Relaxed structures from a DFT study of S at the Σ11 (113)[1-10] symmetric tilt grain boundary in fcc Ir

They can include metastable forms and reference structures, such as a clean host or a free molecule. Learned potentials proposed many of the starting structures, and made any amorphous part.

A bicrystal and its third vector (Ir153S), relaxed in r2SCAN:
154
Lattice="9.5158 -4.5086 0 0 9.0173 0 0 0.0001 25.7623" pbc="T T T"
Ir 7.477 -2.274 0.001
Ir 0.681 2.235 -0.001
Ir 3.399 2.235 -0.001
Ir 6.118 2.234 0.001
Ir 2.04 6.744 0
Ir 2.04 0.204 1.29
Ir 4.759 0.207 1.292
Ir 7.478 0.206 1.292
Ir 0.68 4.717 1.292
Ir 3.4 4.717 1.292
Ir 6.118 4.715 1.292
Ir 8.837 4.716 1.292
Ir 6.12 -1.835 2.342
Ir 8.836 -1.835 2.341
Ir 2.04 2.673 2.338
Ir 4.76 2.674 2.34
Ir 7.476 2.674 2.342
Ir 0.679 7.181 2.34
Ir 3.401 7.181 2.34
Ir 0.68 0.622 3.554
Ir 3.4 0.622 3.554
Ir 6.118 0.624 3.556
Ir 8.838 0.623 3.558
Ir 2.04 5.133 3.557
Ir 4.758 5.132 3.558
Ir 7.477 5.132 3.556
Ir 4.759 -1.436 4.694
Ir 7.484 -1.435 4.708
Ir 0.683 3.072 4.689
Ir 3.397 3.072 4.69
Ir 6.112 3.074 4.708
Ir 8.837 3.073 4.694
Ir 2.04 7.583 4.697
Ir 8.839 -3.482 5.86
Ir 2.04 1.026 5.863
Ir 4.757 1.027 5.86
Ir 7.479 1.028 5.863
Ir 0.683 5.534 5.864
Ir 3.398 5.534 5.865
Ir 6.117 5.537 5.863
Ir 3.399 -1.027 7.017
Ir 6.116 -1.021 7.012
Ir 8.834 -1.024 7.012
Ir 2.04 3.483 7.019
Ir 4.762 3.485 7.012
Ir 7.48 3.487 7.012
Ir 0.681 7.99 7.017
Ir 7.48 -3.066 8.183
Ir 0.686 1.439 8.187
Ir 3.394 1.439 8.187
Ir 6.116 1.442 8.184
Ir 8.839 1.444 8.189
Ir 2.04 5.942 8.2
Ir 4.757 5.952 8.189
Ir 2.04 -0.622 9.326
Ir 4.76 -0.611 9.318
Ir 7.473 -0.61 9.315
Ir 0.677 3.869 9.299
Ir 3.404 3.869 9.299
Ir 6.124 3.898 9.315
Ir 8.836 3.899 9.317
Ir 6.12 -2.661 10.538
Ir 8.861 -2.65 10.538
Ir 2.04 1.849 10.545
Ir 7.475 1.847 10.538
Ir 4.735 1.858 10.538
Ir 0.647 6.343 10.537
Ir 3.431 6.339 10.539
Ir 0.663 -0.176 11.594
Ir 3.417 -0.177 11.594
Ir 6.12 -0.185 11.587
Ir 8.814 -0.227 11.59
Ir 4.786 4.281 11.59
Ir 7.477 4.323 11.587
S 2.033 4.895 11.787
Ir 4.773 -2.232 12.893
Ir 7.474 -2.236 12.883
Ir 0.655 2.235 12.883
Ir 3.425 2.236 12.882
Ir 6.122 2.272 12.883
Ir 8.822 2.277 12.893
Ir 2.039 6.911 12.906
Ir 2.04 4.261 14.071
Ir 0.664 -0.197 14.194
Ir 3.416 -0.198 14.194
Ir 6.117 -0.203 14.176
Ir 8.85 -0.208 14.162
Ir 4.745 4.301 14.162
Ir 7.479 4.306 14.176
Ir 6.119 -2.673 15.223
Ir 8.831 -2.658 15.242
Ir 2.04 1.848 15.198
Ir 7.476 1.836 15.223
Ir 4.764 1.851 15.242
Ir 0.676 6.35 15.232
Ir 3.404 6.349 15.232
Ir 2.04 -0.616 16.44
Ir 4.759 -0.619 16.444
Ir 7.476 -0.617 16.438
Ir 0.687 3.891 16.437
Ir 3.393 3.891 16.437
Ir 6.12 3.891 16.438
Ir 8.836 3.89 16.444
Ir 7.478 -3.071 17.58
Ir 0.682 1.439 17.579
Ir 3.397 1.439 17.579
Ir 6.117 1.438 17.58
Ir 8.839 1.438 17.573
Ir 2.04 5.944 17.574
Ir 4.756 5.947 17.573
Ir 3.399 -1.023 18.747
Ir 6.119 -1.024 18.746
Ir 8.842 -1.022 18.737
Ir 2.04 3.486 18.744
Ir 4.753 3.487 18.737
Ir 7.477 3.485 18.746
Ir 0.68 7.994 18.747
Ir 8.837 -3.481 19.901
Ir 2.04 1.028 19.9
Ir 4.759 1.028 19.901
Ir 7.479 1.027 19.899
Ir 0.68 5.538 19.9
Ir 3.4 5.538 19.9
Ir 6.117 5.536 19.899
Ir 4.761 -1.436 21.067
Ir 7.479 -1.435 21.064
Ir 0.68 3.073 21.068
Ir 3.4 3.073 21.068
Ir 6.116 3.074 21.064
Ir 8.835 3.073 21.068
Ir 2.04 7.581 21.069
Ir 0.679 0.622 22.206
Ir 3.401 0.622 22.206
Ir 6.116 0.624 22.206
Ir 8.836 0.623 22.206
Ir 2.04 5.131 22.205
Ir 4.76 5.131 22.206
Ir 7.479 5.133 22.206
Ir 6.118 -1.836 23.424
Ir 8.837 -1.835 23.421
Ir 2.04 2.673 23.422
Ir 4.758 2.674 23.421
Ir 7.477 2.673 23.424
Ir 0.68 7.182 23.422
Ir 3.4 7.182 23.422
Ir 2.04 0.208 24.471
Ir 4.759 0.206 24.471
Ir 7.478 0.206 24.473
Ir 0.679 4.716 24.471
Ir 3.4 4.716 24.471
Ir 6.117 4.715 24.473
Ir 8.836 4.715 24.471
Ir 8.839 2.236 25.759
Ir 4.757 6.744 25.759
